Relaxed surfaces of InSe (P42/m)

Miller indices refer to the conventional cell with roughly a = 14.5 Å, c = 4.0 Å. A slab's termination, or an adsorbate's site, needn't be the most stable one. Unless it was free, the lattice is the bulk crystal's, which may come from another functional.

A (100) slab (24 In and 24 Se atoms), relaxed in r2SCAN+rVV10 with the first 22 atoms held:
48
Lattice="8.042 0 0 0 14.5906 0 0 0 28.697" pbc="T T F"
Se 2.011 4.68 11.693
Se 6.032 4.68 11.693
Se 0 10.344 12.351
Se 4.021 10.344 12.351
In 2.011 9.082 13.504
In 6.032 9.082 13.504
In 2.011 6.327 13.737
In 6.032 6.327 13.737
Se 2.011 2.014 14.584
Se 6.032 2.014 14.584
Se 0 13.234 15.017
Se 4.021 13.234 15.017
Se 0 5.762 15.338
Se 4.021 5.762 15.338
In 0 3.167 15.845
In 4.021 3.167 15.845
Se 2.011 9.589 16.099
Se 6.032 9.589 16.099
In 2.011 14.496 16.213
In 6.032 14.496 16.213
In 0 11.19 16.664
In 4.021 11.19 16.664
In 2.011 7.363 6.713
In 6.032 6.708 7.931
Se 0.114 5.375 7.961
Se 3.907 5.375 7.961
Se 6.032 9.19 8.635
Se 2.011 9.546 8.755
In 0.1 8.713 10.288
In 3.921 8.713 10.288
In 0.038 5.973 10.572
In 3.983 5.973 10.572
In 4.06 3.572 18.605
In 8.003 3.572 18.605
In 2.011 0.102 19.046
In 6.032 0.087 19.047
Se 6.032 5.181 19.093
In 0.032 11.285 19.41
In 3.989 11.285 19.41
In 2.011 7.534 19.466
Se 2.011 4.936 19.725
Se 4.21 8.656 19.863
Se 7.853 8.656 19.863
Se 4.025 1.406 20.184
Se 8.038 1.406 20.184
Se 2.011 12.527 20.647
Se 6.032 12.486 20.605
In 6.032 6.885 21.467

A (110) slab (12 In and 12 Se atoms), relaxed in r2SCAN+rVV10 with the first 12 atoms held:
24
Lattice="4.021 0 0 0 20.6343 0 0 0 23.5818" pbc="T T F"
In 0 18.565 10.071
In 0 6.095 10.721
In 2.011 1.656 10.815
Se 0 12.667 10.901
In 2.011 14.406 10.855
Se 0 8.738 11.059
Se 0 1.579 12.523
In 2.011 16.546 12.727
Se 0 18.284 12.681
In 2.011 8.661 12.767
In 0 4.222 12.861
In 0 12.386 13.511
Se 0 2.578 7.172
Se 2.011 14.571 8.079
In 2.011 3.325 8.537
In 0 16.154 8.677
Se 2.011 5.954 9.017
Se 2.011 19.977 9.287
Se 2.011 10.975 14.295
Se 2.011 4.363 14.565
In 0 14.797 14.904
In 2.011 6.992 15.044
Se 2.011 16.38 15.503
Se 0 7.74 16.41

A (100) slab (12 In and 12 Se atoms), relaxed in r2SCAN+rVV10 with the first 10 atoms held:
24
Lattice="4.021 0 0 0 14.5906 0 0 0 28.2732" pbc="T T F"
In 2.011 9.082 11.693
In 2.011 6.327 11.927
Se 2.011 2.014 12.773
Se 0 13.234 13.206
Se 0 5.762 13.528
In 0 3.167 14.035
Se 2.011 9.589 14.288
In 2.011 14.496 14.403
In 0 11.19 14.853
In 0 3.401 16.79
Se 2.011 9.572 6.827
In 0 9.064 8.259
In 0 6.299 9.075
Se 2.011 4.676 9.83
Se 0 10.379 10.601
In 2.011 0.087 17.232
Se 2.011 4.949 17.499
In 0 11.431 17.598
Se 0 8.828 18.123
Se 0 1.337 18.42
Se 2.011 12.558 18.868
In 2.011 7.699 19.382
In 2.011 4.992 20.231
Se 0 3.972 21.348

A (120) slab (24 In and 24 Se atoms), relaxed in r2SCAN+rVV10 with the first 29 atoms held:
48
Lattice="4.021 0 0 0 32.6257 0 0 0 31.5236" pbc="T T F"
In 2.011 21.962 11.433
In 2.011 28.813 12.09
Se 2.011 26.198 12.605
In 0 31.972 13.165
In 0 18.264 13.491
Se 2.011 6 13.695
Se 0 29.407 13.724
Se 2.011 22.521 13.997
Se 2.011 16.63 14.084
Se 2.011 0.525 14.387
Se 0 9.744 14.358
In 0 20.887 14.591
In 0 7.179 14.916
Se 2.011 12.952 15.477
In 2.011 10.338 15.992
In 2.011 17.188 16.649
Se 0 3.608 16.779
In 2.011 32.444 16.934
In 0 13.419 17.121
Se 0 21.402 17.206
Se 0 30.8 17.401
In 0 6.156 17.485
In 2.011 19.757 17.673
Se 0 15.967 17.828
In 2.011 2.387 17.958
In 2.011 9.238 18.615
Se 2.011 6.623 19.13
In 0 12.396 19.691
In 0 31.314 20.016
Se 2.011 25.543 6.838
Se 0 29.125 7.799
In 0 26.372 8.126
Se 2.011 32.394 8.811
In 2.011 29.609 9.364
Se 0 23.116 10.264
In 0 32.474 10.44
In 2.011 19.283 10.66
Se 0 17.605 10.851
In 0 25.807 10.868
Se 0 9.824 20.213
Se 2.011 2.956 20.538
Se 2.011 29.741 20.643
Se 2.011 13.599 20.695
In 0 1.312 21.019
In 2.011 29.493 23.336
Se 0 1.403 23.71
In 2.011 32.287 23.813
Se 0 28.21 24.14

A (221) slab (48 In and 48 Se atoms), relaxed in r2SCAN+rVV10:
96
Lattice="16.6602 0 0 3.882 16.2016 0 0 0 25.9686" pbc="T T F"
In 9.475 13.873 6.594
In 6.944 1.36 7.396
Se 4.235 2.034 7.483
Se 6.566 14.556 7.517
Se 4.353 7.006 7.554
Se 5.836 10.761 7.606
Se 16.52 2.001 7.698
In 2.11 3.551 7.768
In 8.258 9.971 7.941
Se 12.583 2.363 8.093
In 14.773 3.955 8.128
Se 16.877 7.95 8.063
Se 12.86 8.285 8.288
In 2.088 6.308 8.44
Se 8.513 7.47 8.393
Se 10.136 11.542 8.445
In 10.785 4.216 8.461
Se 11.458 15.237 8.489
Se 8.332 3.345 8.638
In 14.81 6.737 8.88
In 3.607 0.106 9.155
In 10.981 6.913 9.21
In 4.834 8.826 9.243
In 6.316 12.779 9.347
In 16.449 2.002 10.372
In 9.804 15.592 10.475
In 8.655 12.018 10.646
In 7.095 8.166 10.656
Se 2.807 9.646 10.734
In 12.659 2.26 10.805
Se 4.151 13.37 10.761
Se 14.476 0.337 10.875
Se 2.388 5.386 10.956
Se 2.11 1.072 11.118
In 8.793 2.55 11.127
Se 10.606 0.65 11.244
In 16.662 4.5 11.621
Se 14.888 6.426 11.555
Se 6.717 5.816 11.692
Se 6.46 1.631 11.838
Se 10.974 6.71 11.867
In 12.854 4.83 12.061
Se 8.696 9.732 12.062
Se 10.163 13.561 12.149
In 5.622 14.942 12.308
In 2.845 7.56 12.394
In 4.2 11.234 12.352
In 9.08 4.972 12.455
In 14.536 0.514 13.513
In 6.637 10.454 13.616
In 7.992 14.127 13.574
In 5.215 6.745 13.66
Se 17.334 8.127 13.82
In 10.762 0.656 13.908
Se 18.801 11.955 13.906
Se 17.155 3.854 14.131
Se 16.523 14.977 14.101
In 6.953 0.985 14.347
Se 4.12 15.872 14.276
Se 12.609 15.261 14.414
Se 13.01 4.835 14.725
In 14.823 2.935 14.841
Se 4.845 4.414 14.85
Se 4.567 0.099 15.012
Se 9.139 5.148 15.094
In 10.956 3.226 15.164
Se 6.686 8.317 15.207
Se 8.03 12.041 15.235
In 18.842 9.669 15.322
In 3.742 13.521 15.312
In 17.693 6.095 15.494
In 7.166 3.484 15.596
In 4.521 8.908 16.621
In 6.003 12.861 16.725
In 3.348 5.38 16.814
In 16.516 14.775 16.758
In 12.687 14.95 17.089
Se 15.283 2.141 17.33
In 12.831 1.269 17.507
Se 16.039 6.45 17.48
Se 17.361 10.145 17.524
In 8.75 15.379 17.528
Se 18.984 14.217 17.576
Se 14.637 13.402 17.68
In 8.843 1.53 17.84
Se 11.032 3.123 17.876
Se 10.621 13.737 17.905
In 19.239 11.717 18.027
In 4.845 1.935 18.201
Se 7.096 3.484 18.271
Se 5.001 10.926 18.362
Se 6.484 14.681 18.414
Se 2.72 3.451 18.486
Se 4.272 7.131 18.452
In 16.671 4.126 18.572
In 18.022 7.814 19.374

A (100) slab (36 In and 36 Se atoms), relaxed in r2SCAN+rVV10:
72
Lattice="12.063 0 0 0 14.5906 0 0 0 28.7415" pbc="T T F"
In 3.993 8.446 6.897
In 0.162 8.15 7.428
Se 2.066 6.281 7.624
Se 5.971 6.268 7.646
Se 10.165 6.297 7.659
In 8.037 7.663 8.006
Se 8.074 9.966 9.179
Se 0.043 10.221 9.322
Se 4.035 10.328 9.362
In 2.061 6.45 10.213
In 5.939 6.398 10.326
In 10.172 6.367 10.4
In 5.913 9.125 10.646
In 2.101 9.16 10.649
In 10.167 9.096 10.672
Se 2.03 1.552 11.108
Se 6.064 1.583 11.096
Se 10.081 1.579 11.109
Se 8.047 5.356 11.514
Se 0.115 5.339 11.622
Se 3.983 5.334 11.613
Se 0.027 12.901 11.935
Se 4.042 12.936 11.941
Se 8.075 12.918 11.897
In 0.034 2.795 12.269
In 4.04 2.787 12.265
In 8.068 2.83 12.251
In 2.028 14.274 13.005
In 6.064 14.282 12.972
In 10.083 14.271 12.983
Se 2.043 9.465 13.284
Se 6.067 9.486 13.26
Se 10.068 9.486 13.267
In 0.038 11.07 13.812
In 4.047 11.086 13.801
In 8.061 11.109 13.791
In 0.036 3.33 14.983
In 4.05 3.353 14.973
In 8.059 3.368 14.962
Se 2.03 4.952 15.514
Se 6.054 4.973 15.49
Se 10.092 4.952 15.506
In 2.032 0.156 15.802
In 6.068 0.164 15.769
In 10.076 0.167 15.791
In 0.028 11.608 16.523
In 8.062 11.643 16.504
In 4.056 11.651 16.509
Se 4.055 1.503 16.833
Se 8.069 1.537 16.839
Se 0.021 1.521 16.877
Se 4.114 9.104 17.161
Se 7.982 9.1 17.152
Se 0.05 9.083 17.26
Se 2.033 12.855 17.678
Se 6.066 12.886 17.666
Se 10.079 12.859 17.665
In 2.183 5.313 18.127
In 5.995 5.279 18.125
In 9.992 5.342 18.102
In 2.158 8.041 18.448
In 9.988 8.071 18.374
In 6.036 7.988 18.56
Se 4.061 4.11 19.411
Se 8.054 4.217 19.452
Se 0.022 4.472 19.594
In 0.06 6.775 20.768
Se 9.995 8.141 21.115
Se 2.126 8.17 21.128
Se 6.03 8.157 21.15
In 7.934 6.288 21.346
In 4.104 5.993 21.877
